Relaxed surfaces of TiB2Ni (Cmcm)

Miller indices refer to the conventional cell with roughly a = 3.3 Å, b = 14.0 Å, c = 3.2 Å. A slab's termination, or an adsorbate's site, needn't be the most stable one. Unless it was free, the lattice is the bulk crystal's, which may come from another functional.

A (131) slab (24 B, 12 Ni and 12 Ti atoms), relaxed in r2SCAN:
48
Lattice="4.5747 0 0 0.9849 7.7529 0 0 0 25.8607" pbc="T T F"
B 4.009 4.016 7.471
Ni 2.908 2.458 7.746
B 5.157 6.836 7.685
Ni 0.609 2.476 7.762
Ti 1.721 4.838 7.857
Ti 2.815 7.601 8.001
B 4.136 0.726 8.069
B 4.02 5.605 8.118
B 1.853 3.02 9.352
B 2.938 5.863 9.583
Ni 0.769 1.364 9.802
Ni 3.064 1.358 9.793
Ti 4.149 3.824 9.85
Ti 5.222 6.612 9.998
B 1.851 4.574 10.19
B 2.944 7.446 10.32
B 4.246 2.002 11.422
B 0.765 4.857 11.615
Ti 1.961 2.81 11.832
Ni 3.15 0.347 11.892
Ni 0.859 0.357 11.897
Ti 3.045 5.618 11.992
B 4.245 3.571 12.225
B 5.336 6.432 12.376
B 2.055 0.993 13.485
B 3.147 3.855 13.635
Ti 4.346 1.808 13.869
Ti 0.855 4.615 14.029
Ni 1.958 7.068 13.963
Ni 4.242 7.078 13.969
B 2.052 2.568 14.246
B 3.146 5.423 14.439
B 5.432 7.732 15.541
B 0.965 2.851 15.671
Ti 2.169 0.813 15.862
Ti 3.243 3.601 16.01
Ni 2.047 6.061 16.059
Ni 4.327 6.067 16.067
B 4.454 1.562 16.278
B 0.964 4.405 16.508
B 3.372 1.82 17.743
B 3.255 6.699 17.792
Ti 0.987 7.577 17.86
Ti 1.095 2.587 18.004
Ni 2.208 4.949 18.099
Ni 4.483 4.967 18.115
B 2.234 0.589 18.175
B 3.382 3.41 18.39

A (150) slab (20 B, 10 Ni and 10 Ti atoms), relaxed in r2SCAN:
40
Lattice="3.159 0 0 0 10.8068 0 0 0 24.2872" pbc="T T F"
Ni 2.369 8.403 7.363
B 2.369 10.696 7.513
B 0.79 4.142 7.738
Ti 0.79 1.717 7.889
Ti 2.369 5.841 8.04
B 2.369 3.531 8.134
B 0.79 7.689 8.279
Ni 0.79 9.86 8.264
Ni 2.369 0.245 9.509
B 2.369 2.379 9.528
B 0.79 6.621 9.676
Ti 0.79 4.249 10.04
Ti 2.369 8.413 10.074
B 2.369 6.055 10.364
B 0.79 10.246 10.433
Ni 0.79 1.57 10.523
Ni 2.369 2.828 11.609
B 2.369 4.956 11.724
B 0.79 9.14 11.796
Ti 0.79 6.779 12.078
Ti 2.369 0.143 12.209
B 2.369 8.588 12.491
B 0.79 1.966 12.563
Ni 0.79 4.094 12.678
Ni 2.369 5.352 13.764
B 0.79 0.867 13.923
B 2.369 7.483 13.854
Ti 2.369 2.673 14.247
Ti 0.79 9.316 14.214
B 2.369 0.301 14.611
B 0.79 4.543 14.76
Ni 0.79 6.677 14.778
Ni 2.369 7.869 16.023
B 2.369 10.039 16.008
Ti 0.79 1.081 16.248
B 0.79 3.391 16.153
Ti 2.369 5.205 16.398
B 2.369 2.78 16.55
B 0.79 7.033 16.774
Ni 0.79 9.325 16.924

A (111) slab (40 B, 20 Ni and 20 Ti atoms), relaxed in r2SCAN:
80
Lattice="4.5747 0 0 2.1815 14.0949 0 0 0 25.9745" pbc="T T F"
Ni 0.669 3.138 7.3
Ni 2.96 3.1 7.28
B 4.164 1.663 8.161
B 2.988 6.996 8.186
B 6.39 14.084 8.198
Ti 1.848 0.815 8.293
Ti 5.238 7.801 8.303
B 2.981 8.616 8.371
B 1.856 4.205 8.591
B 5.256 11.324 8.804
Ti 4.138 5.114 8.909
B 1.854 5.926 8.945
B 5.242 13.013 8.945
Ti 2.934 12.204 8.955
Ni 1.857 9.864 9.405
Ni 4.147 9.858 9.413
Ni 0.772 2.777 9.59
Ni 3.063 2.787 9.571
B 5.348 6.634 10.277
B 4.143 13.7 10.282
Ti 4.242 0.446 10.465
Ti 3.045 7.473 10.467
B 5.352 8.378 10.493
B 1.971 1.333 10.551
B 4.251 3.865 10.937
B 3.051 10.915 10.886
Ti 1.965 4.747 11.085
Ti 5.34 11.81 11.134
B 4.249 5.588 11.239
B 3.052 12.643 11.238
Ni 1.955 9.468 11.797
Ni 4.239 9.474 11.793
Ni 0.869 2.42 11.884
Ni 3.161 2.413 11.872
B 3.151 6.272 12.506
B 6.533 13.326 12.514
Ti 5.434 7.114 12.64
Ti 2.062 0.074 12.666
B 4.348 0.965 12.81
B 3.147 8.011 12.772
B 2.063 3.491 13.202
B 5.436 10.537 13.164
Ti 4.351 4.388 13.334
Ti 3.148 11.428 13.308
B 2.059 5.23 13.469
B 5.433 12.271 13.46
Ni 2.049 9.089 14.103
Ni 4.34 9.082 14.09
Ni 0.971 2.028 14.181
Ni 3.255 2.034 14.178
B 0.961 5.915 14.735
B 4.34 12.954 14.737
Ti 6.626 13.787 14.841
Ti 3.245 6.755 14.889
B 5.533 7.637 15.037
B 2.159 0.587 15.089
B 3.239 10.169 15.424
B 4.432 3.124 15.481
Ti 2.165 4.029 15.507
Ti 5.542 11.056 15.509
B 4.436 4.868 15.698
B 3.248 11.897 15.692
Ni 2.147 8.715 16.404
Ni 4.438 8.725 16.384
Ni 1.063 1.644 16.562
Ni 3.353 1.638 16.57
B 3.356 5.576 17.029
B 2.149 12.584 17.03
Ti 4.457 13.393 17.02
Ti 1.072 6.388 17.065
B 4.528 0.178 17.17
B 3.354 7.297 17.384
B 2.229 2.886 17.604
Ti 4.547 3.701 17.671
Ti 3.362 10.687 17.682
B 2.222 4.506 17.788
B 5.621 9.839 17.814
B 5.576 11.513 17.777
Ni 2.25 8.402 18.694
Ni 4.541 8.364 18.675

A (151) slab (24 B, 12 Ni and 12 Ti atoms), relaxed in r2SCAN with the first 20 atoms held:
48
Lattice="4.5747 0 0 -1.4083 8.9995 0 0 0 24.8465" pbc="T T F"
B 0.969 1.629 10.434
Ni -0.228 3.344 10.365
Ni 2.06 3.35 10.369
Ti 3.15 5.773 10.881
B 1.954 7.824 11.087
B 0.863 6.42 11.412
Ti -0.334 8.47 11.618
Ni -0.122 1.9 12.135
Ni 2.165 1.894 12.13
B 3.256 3.615 12.066
B 3.362 0.179 12.2
Ti 0.969 4.323 12.647
B -0.228 6.374 12.853
B 3.256 4.969 13.178
Ti 2.06 7.02 13.384
B 1.075 2.165 13.831
Ni -0.016 0.444 13.896
Ni 2.271 0.45 13.901
B -0.228 7.728 13.965
Ti 3.362 2.873 14.412
Ti 2.895 8.609 7.552
B 3.159 1.573 7.746
B 2.066 0.269 7.958
Ti 0.869 2.274 8.224
B 3.156 3.094 8.523
Ni -0.352 4.873 8.597
Ni 1.949 4.866 8.577
B 3.062 6.524 8.558
Ti 0.763 7.211 9.114
B 0.971 0.239 9.372
B 3.043 7.85 9.681
Ti 3.256 0.893 9.942
B 0.867 5.065 10.258
B 2.164 4.926 14.624
B 1.074 3.522 14.923
Ti -0.128 5.564 15.107
B 3.465 0.719 15.665
Ni 0.983 8 15.708
Ni 3.245 8.01 15.746
B 2.165 6.26 15.767
Ti 1.198 1.435 16.097
B 0.007 3.437 16.416
B 3.43 2.153 16.554
Ti 2.289 4.086 16.829
B -0.127 7.887 17.246
B 0.017 4.811 17.422
Ni 3.364 6.31 17.444
Ni 1.099 6.379 17.454

A (151) slab (48 B, 24 Ni and 24 Ti atoms), relaxed in r2SCAN:
96
Lattice="4.5747 0 0 1.758 17.999 0 0 0 25.4278" pbc="T T F"
Ni 0.648 1.842 7.401
Ni 2.913 1.763 7.399
B 3.99 3.337 7.444
B 4.143 0.256 7.574
Ti 1.727 4.052 8.048
Ti 4.866 12.955 8.162
B 5.148 6.011 8.31
B 3.727 14.879 8.356
B 4.011 4.711 8.451
B 2.625 13.606 8.581
Ti 2.817 6.681 8.79
Ti 6.008 15.624 8.786
B 5.122 7.522 9.044
Ni 0.779 0.11 9.06
Ni 3.038 0.101 9.109
B 1.852 1.874 9.083
Ni 1.618 9.275 9.145
Ni 3.912 9.279 9.111
B 5.039 10.912 9.164
B 3.721 16.367 9.168
Ti 4.15 2.576 9.743
Ti 2.732 11.588 9.734
B 2.942 4.611 9.947
B 1.531 13.594 9.994
B 1.855 3.206 10.241
B 5.012 12.216 10.307
Ti 0.644 5.242 10.507
Ti 3.819 14.235 10.573
B 4.252 0.406 10.823
B 2.836 9.443 10.807
Ni 1.745 7.722 10.878
Ni 4.04 7.738 10.854
Ni 2.628 16.703 10.919
Ni 4.906 16.686 10.943
B 2.943 5.985 11.007
B 1.527 14.969 11.063
Ti 1.962 1.125 11.439
Ti 5.13 10.136 11.446
B 0.763 3.161 11.696
B 3.919 12.162 11.729
B 4.244 1.761 11.981
B 2.828 10.768 11.99
Ti 3.039 3.822 12.241
Ti 1.633 12.817 12.289
B 5.229 7.991 12.577
B 3.813 16.974 12.635
Ni 1.847 6.255 12.692
Ni 4.139 6.263 12.664
Ni 2.728 15.24 12.736
B 0.762 4.521 12.792
Ni 5.01 15.232 12.763
B 3.92 13.504 12.851
Ti 2.941 8.678 13.139
Ti 6.11 17.673 13.187
B 3.148 1.735 13.446
B 1.747 10.727 13.438
B 2.053 0.336 13.732
B 5.231 9.333 13.699
Ti 0.854 2.371 13.989
Ti 4.019 11.359 13.982
B 3.047 6.526 14.365
B 1.632 15.51 14.42
Ni 1.947 4.792 14.509
Ni 4.243 4.809 14.485
B 3.14 3.09 14.605
B 1.739 12.052 14.62
Ni 2.83 13.773 14.55
Ni 5.11 13.757 14.574
Ti 0.756 7.26 14.855
Ti 3.931 16.254 14.921
B 4.138 9.28 15.121
B 0.961 0.29 15.186
B 3.043 7.901 15.433
B 6.208 16.884 15.48
Ti 3.241 0.92 15.685
Ti 1.843 9.907 15.694
B 0.964 1.622 16.345
Ni 4.354 3.395 16.319
B 0.854 5.128 16.26
B 4.111 10.583 16.263
Ni 2.957 12.22 16.283
Ni 5.237 12.216 16.317
Ni 2.038 3.386 16.368
B 4.027 13.973 16.384
Ti 3.142 5.871 16.642
Ti 1.757 14.814 16.638
B 1.95 7.889 16.847
B 5.138 16.784 16.977
B 0.848 6.616 17.072
B 4.001 15.484 17.118
Ti 4.283 8.54 17.266
Ti 2.847 17.443 17.38
B 3.248 3.24 17.854
B 3.402 0.159 17.984
Ni 2.169 1.654 18.027
Ni 4.478 1.733 18.028
